Relaxed point defects in Sc12V8C19 (R3m)

Each is one defect in a periodic cell, named by the atoms that it adds and removes. Nearby atoms may have rearranged, and its site needn't be the most stable one. Unless it was free, the lattice is the bulk crystal's, which may come from another functional.

One interstitial H atom (C19HSc12V8, net moment 1.3 μB), relaxed in r2SCAN with the lattice free:
40
Lattice="3.2844 1.8962 12.0035 6.5547 7.5521 12.0125 -16.3724 -9.4526 -24.025" pbc="T T T"
C -11.419 -4.712 -12.035
Sc -9.788 -3.779 -10.762
C -8.157 -2.826 -9.103
V -6.523 -1.885 -8.335
C -8.156 -2.829 -7.524
Sc -9.791 -3.774 -6.04
Sc -8.16 -0.945 -6.034
C -6.539 -1.919 -4.519
C -4.855 0.964 -4.502
V -8.264 -2.761 -3.731
V -6.522 0.001 -3.717
C -6.524 -1.881 -2.957
C -4.888 0.944 -2.948
Sc -3.236 1.898 -1.303
Sc -4.903 -0.907 -1.243
C -6.497 0.016 0.014
C -3.235 0.017 -0.023
Sc -4.859 0.961 1.247
Sc -1.611 0.963 1.25
C -3.236 1.898 2.901
C 0.03 1.899 2.909
V -1.604 2.841 3.673
V 1.662 2.843 3.678
C -3.24 1.896 4.482
C 0.028 1.902 4.489
Sc -1.609 0.958 5.973
Sc 0.025 3.781 5.995
C 3.283 5.662 7.269
C 1.625 2.847 7.493
V 0.032 1.774 8.282
V 1.731 4.766 8.256
C 1.665 2.841 9.055
H 3.466 5.768 9.536
Sc 3.319 3.758 10.77
Sc 4.992 6.649 10.783
C 1.684 4.739 11.974
Sc 3.316 5.681 13.244
C 4.95 6.624 14.916
V 6.581 7.566 15.688
C 4.945 6.621 16.497
